Relaxed structures: Ba2HgO2Br2

Films of Ba2HgO2Br2 with (010) faces were cut to different thicknesses. Each has the bulk's composition, and bare surfaces. Indices refer to the conventional cell of the ordered crystal (C2/m). The in-plane lattice was held at the bulk's, and all atoms relaxed.

Ba2HgO2Br2 (C2/m), relaxed in PBEsol:
{"group": "C2/m", "cell": {"a": 12.036, "b": 4.241, "c": 8.239, "beta": 121.66}, "sites": [["Ba", "4i", 0.1929, 0, 0.7574], ["Br", "4i", 0.0741, 0.5, 0.3611], ["Hg", "2a", 0, 0, 0], ["O", "4i", 0.1845, 0, 0.0662]]}

The (010) surface of Ba2HgO2Br2 (C2/m), 4.2 Å film, relaxed in HSE06:
14
Lattice="10.5737 -0.0442 0 -1.5747 8.2645 0 0 0 15.1208" pbc="T T F"
Hg 4.5 4.11 6.317
Br 9.233 2.05 6.386
O 3.058 2.773 6.401
O 5.942 5.447 6.401
Br -0.234 6.17 6.386
Ba 3.22 0.47 7.338
Ba 5.779 7.75 7.338
Ba 1.28 3.64 7.783
Ba 7.72 4.58 7.783
O 1.442 1.337 8.72
Br 5.84 2.016 8.735
Br 3.159 6.204 8.735
O 7.557 6.883 8.72
Hg 0 0 8.804

The (010) surface of Ba2HgO2Br2 (C2/m), 4.2 Å film, relaxed in PBEsol:
14
Lattice="10.4234 0 0 -1.5183 8.0977 0 0 0 15.1208" pbc="T T F"
Hg 4.453 4.049 6.323
Br 9.188 2.072 6.447
O 2.983 2.737 6.382
O 5.922 5.361 6.382
Br -0.283 6.026 6.447
Ba 3.144 0.432 7.252
Ba 5.761 7.666 7.252
Ba 1.309 3.617 7.868
Ba 7.596 4.481 7.868
O 1.47 1.312 8.739
Br 5.688 1.977 8.673
Br 3.217 6.12 8.673
O 7.435 6.786 8.739
Hg 0 0 8.798

The (010) surface of Ba2HgO2Br2 (C2/m), 4.2 Å film, relaxed in r2SCAN:
14
Lattice="10.5267 -0.0277 0 -1.5549 8.2451 0 0 0 15.1208" pbc="T T F"
Hg 4.486 4.109 6.304
Br 9.252 2.085 6.416
O 3.024 2.78 6.382
O 5.948 5.437 6.382
Br -0.28 6.133 6.416
Ba 3.176 0.448 7.262
Ba 5.796 7.769 7.262
Ba 1.31 3.661 7.858
Ba 7.662 4.557 7.858
O 1.462 1.329 8.739
Br 5.761 1.996 8.705
Br 3.211 6.221 8.705
O 7.51 6.889 8.739
Hg 0 0 8.817

The (010) surface of Ba2HgO2Br2 (C2/m), 6.4 Å film, relaxed in HSE06:
21
Lattice="10.5737 -0.0442 0 -1.5747 8.2645 0 0 0 17.2417" pbc="T T F"
Br 9.929 1.967 6.168
Br -0.93 6.254 6.168
Ba 2.646 0.603 6.436
Ba 6.354 7.617 6.436
Hg 4.5 4.11 6.65
O 2.906 2.99 6.684
O 6.094 5.23 6.684
Hg 0 0 8.621
O 1.719 1.011 8.621
Br 6.307 1.508 8.621
Ba 1.361 3.613 8.621
Ba 7.638 4.607 8.621
Br 2.693 6.713 8.621
O 7.28 7.209 8.621
O 2.906 2.99 10.558
Hg 4.5 4.11 10.592
O 6.094 5.23 10.558
Ba 2.646 0.603 10.806
Ba 6.354 7.617 10.806
Br 9.929 1.967 11.073
Br -0.93 6.254 11.073

The (010) surface of Ba2HgO2Br2 (C2/m), 6.4 Å film, relaxed in PBEsol:
21
Lattice="10.4234 0 0 -1.5183 8.0977 0 0 0 17.2417" pbc="T T F"
Br 9.494 2.074 6.453
Br -0.588 6.024 6.453
Ba 2.817 0.574 6.55
Ba 6.088 7.524 6.55
O 2.824 2.965 6.669
Hg 4.453 4.049 6.652
O 6.081 5.132 6.669
Hg 0 0 8.621
O 1.746 1.014 8.621
Br 5.903 1.568 8.621
Ba 1.292 3.611 8.621
Ba 7.613 4.486 8.621
Br 3.002 6.53 8.621
O 7.16 7.084 8.621
O 2.824 2.965 10.572
Hg 4.453 4.049 10.589
O 6.081 5.132 10.572
Ba 2.817 0.574 10.691
Ba 6.088 7.524 10.691
Br 9.494 2.074 10.789
Br -0.588 6.024 10.789

The (010) surface of Ba2HgO2Br2 (C2/m), 6.4 Å film, relaxed in r2SCAN:
21
Lattice="10.5267 -0.0277 0 -1.5549 8.2451 0 0 0 17.2417" pbc="T T F"
Br 9.576 2.077 6.401
Br -0.605 6.14 6.401
Ba 2.836 0.605 6.528
Ba 6.136 7.612 6.528
Hg 4.486 4.109 6.642
O 2.856 3.016 6.669
O 6.116 5.201 6.669
Hg 0 0 8.621
O 1.738 1.022 8.621
Br 5.963 1.583 8.621
Ba 1.291 3.667 8.621
Ba 7.681 4.55 8.621
Br 3.009 6.634 8.621
O 7.234 7.196 8.621
O 2.856 3.016 10.573
Hg 4.486 4.109 10.6
O 6.116 5.201 10.573
Ba 2.836 0.605 10.714
Ba 6.136 7.612 10.714
Br 9.576 2.077 10.841
Br -0.605 6.14 10.841

The (010) surface of Ba2HgO2Br2 (C2/m), 8.5 Å film, relaxed in HSE06:
28
Lattice="10.5737 -0.0442 0 -1.5747 8.2645 0 0 0 19.3625" pbc="T T F"
Br 9.469 2.137 6.525
O 2.952 2.901 6.547
Hg 4.5 4.11 6.474
O 6.047 5.319 6.547
Br -0.47 6.083 6.525
Ba 2.983 0.476 6.745
Ba 6.016 7.744 6.745
Ba 1.359 3.575 8.382
Ba 7.64 4.645 8.382
Br 5.826 1.672 8.489
Br 3.173 6.548 8.489
Hg 0 0 8.791
O 1.748 0.949 8.78
O 7.251 7.271 8.78
O 2.751 3.161 10.583
Hg 4.5 4.11 10.572
O 6.248 5.059 10.583
Br 9.248 2.394 10.873
Br -0.249 5.827 10.873
Ba 3.141 0.535 10.981
Ba 5.858 7.686 10.981
Ba 1.516 3.634 12.617
Ba 7.483 4.587 12.617
O 1.548 1.209 12.815
Br 5.604 1.929 12.838
Br 3.395 6.291 12.838
O 7.452 7.011 12.815
Hg 0 0 12.889

The (010) surface of Ba2HgO2Br2 (C2/m), 8.5 Å film, relaxed in PBEsol:
28
Lattice="10.4234 0 0 -1.5183 8.0977 0 0 0 19.3625" pbc="T T F"
Hg 4.453 4.049 6.514
Br 9.343 2.148 6.594
O 2.89 2.856 6.557
O 6.015 5.241 6.557
Br -0.438 5.95 6.594
Ba 2.966 0.451 6.766
Ba 5.939 7.647 6.766
Ba 1.337 3.539 8.404
Ba 7.568 4.559 8.404
Br 5.71 1.677 8.53
Br 3.195 6.42 8.53
Hg 0 0 8.787
O 1.754 0.948 8.782
O 7.151 7.15 8.782
O 2.698 3.101 10.58
Hg 4.453 4.049 10.576
O 6.207 4.997 10.58
Br 9.166 2.372 10.833
Br -0.261 5.726 10.833
Ba 3.115 0.51 10.959
Ba 5.79 7.588 10.959
Ba 1.486 3.598 12.597
Ba 7.419 4.5 12.597
Hg 0 0 12.848
O 1.562 1.193 12.806
Br 5.533 1.901 12.768
Br 3.372 6.197 12.768
O 7.343 6.905 12.806

The (010) surface of Ba2HgO2Br2 (C2/m), 8.5 Å film, relaxed in r2SCAN:
28
Lattice="10.5267 -0.0277 0 -1.5549 8.2451 0 0 0 19.3625" pbc="T T F"
Br 9.455 2.141 6.523
O 2.919 2.913 6.548
Hg 4.486 4.109 6.494
O 6.053 5.304 6.548
Br -0.483 6.076 6.523
Ba 2.962 0.481 6.726
Ba 6.01 7.736 6.726
Ba 1.333 3.594 8.399
Ba 7.638 4.624 8.399
Br 5.792 1.684 8.508
Br 3.18 6.533 8.508
Hg 0 0 8.806
O 1.752 0.959 8.782
O 7.22 7.259 8.782
O 2.734 3.15 10.58
Hg 4.486 4.109 10.557
O 6.238 5.067 10.58
Br 9.221 2.397 10.855
Br -0.249 5.821 10.855
Ba 3.152 0.515 10.963
Ba 5.819 7.702 10.963
Ba 1.524 3.627 12.636
Ba 7.448 4.59 12.636
O 1.567 1.196 12.814
Br 5.558 1.94 12.839
Br 3.414 6.278 12.839
O 7.405 7.022 12.814
Hg 0 0 12.868

The (010) surface of Ba2HgO2Br2 (C2/m), 10.6 Å film, relaxed in HSE06:
35
Lattice="10.5737 -0.0442 0 -1.5747 8.2645 0 0 0 21.4833" pbc="T T F"
Br 9.624 2.066 6.431
Br -0.624 6.154 6.431
Hg 4.5 4.11 6.54
Ba 2.841 0.556 6.607
O 2.907 2.967 6.61
O 6.093 5.254 6.61
Ba 6.158 7.664 6.607
Br 5.871 1.635 8.434
Br 3.128 6.585 8.434
Ba 1.342 3.626 8.516
Ba 7.658 4.594 8.516
O 1.728 1.002 8.724
O 7.271 7.219 8.724
Hg 0 0 8.755
Ba 3.191 0.626 10.742
Br 9.259 2.349 10.742
O 2.746 3.205 10.742
Hg 4.5 4.11 10.742
O 6.253 5.015 10.742
Br -0.26 5.872 10.742
Ba 5.808 7.594 10.742
Hg 0 0 12.728
O 1.728 1.002 12.759
O 7.271 7.219 12.759
Br 5.871 1.635 13.049
Ba 1.342 3.626 12.968
Ba 7.658 4.594 12.968
Br 3.128 6.585 13.049
Ba 2.841 0.556 14.876
O 2.907 2.967 14.873
Hg 4.5 4.11 14.943
O 6.093 5.254 14.873
Ba 6.158 7.664 14.876
Br 9.624 2.066 15.053
Br -0.624 6.154 15.053

The (010) surface of Ba2HgO2Br2 (C2/m), 10.6 Å film, relaxed in PBEsol:
35
Lattice="10.4234 0 0 -1.5183 8.0977 0 0 0 21.4833" pbc="T T F"
Br 9.423 2.111 6.557
O 2.843 2.924 6.615
Hg 4.453 4.049 6.569
O 6.062 5.173 6.615
Br -0.518 5.986 6.557
Ba 2.864 0.526 6.66
Ba 6.041 7.572 6.66
Br 5.734 1.648 8.488
Ba 1.317 3.594 8.532
Ba 7.588 4.503 8.532
Br 3.171 6.45 8.488
O 1.733 1.005 8.73
O 7.172 7.093 8.73
Hg 0 0 8.759
Ba 3.161 0.61 10.742
Br 9.16 2.317 10.742
O 2.686 3.162 10.742
Hg 4.453 4.049 10.742
O 6.219 4.935 10.742
Br -0.255 5.781 10.742
Ba 5.744 7.487 10.742
Hg 0 0 12.725
O 1.733 1.005 12.753
O 7.172 7.093 12.753
Br 5.734 1.648 12.995
Ba 1.317 3.594 12.951
Ba 7.588 4.503 12.951
Br 3.171 6.45 12.995
Ba 2.864 0.526 14.823
Ba 6.041 7.572 14.823
Br 9.423 2.111 14.926
O 2.843 2.924 14.868
Hg 4.453 4.049 14.914
O 6.062 5.173 14.868
Br -0.518 5.986 14.926

The (010) surface of Ba2HgO2Br2 (C2/m), 10.6 Å film, relaxed in r2SCAN:
35
Lattice="10.5267 -0.0277 0 -1.5549 8.2451 0 0 0 21.4833" pbc="T T F"
Br 9.569 2.097 6.462
Hg 4.486 4.109 6.541
Br -0.597 6.121 6.462
Ba 2.841 0.555 6.604
O 2.876 2.975 6.596
O 6.096 5.243 6.596
Ba 6.131 7.663 6.604
Br 5.818 1.657 8.451
Ba 1.323 3.645 8.518
Ba 7.649 4.573 8.518
Br 3.154 6.56 8.451
O 1.732 1.012 8.726
O 7.24 7.205 8.726
Hg 0 0 8.771
Ba 3.202 0.626 10.742
Br 9.226 2.343 10.742
O 2.719 3.21 10.742
Hg 4.486 4.109 10.742
O 6.253 5.007 10.742
Br -0.254 5.875 10.742
Ba 5.77 7.592 10.742
Hg 0 0 12.712
O 1.732 1.012 12.758
O 7.24 7.205 12.758
Br 5.818 1.657 13.033
Ba 1.323 3.645 12.965
Ba 7.649 4.573 12.965
Br 3.154 6.56 13.033
Ba 2.841 0.555 14.879
O 2.876 2.975 14.887
Hg 4.486 4.109 14.943
O 6.096 5.243 14.887
Ba 6.131 7.663 14.879
Br 9.569 2.097 15.021
Br -0.597 6.121 15.021
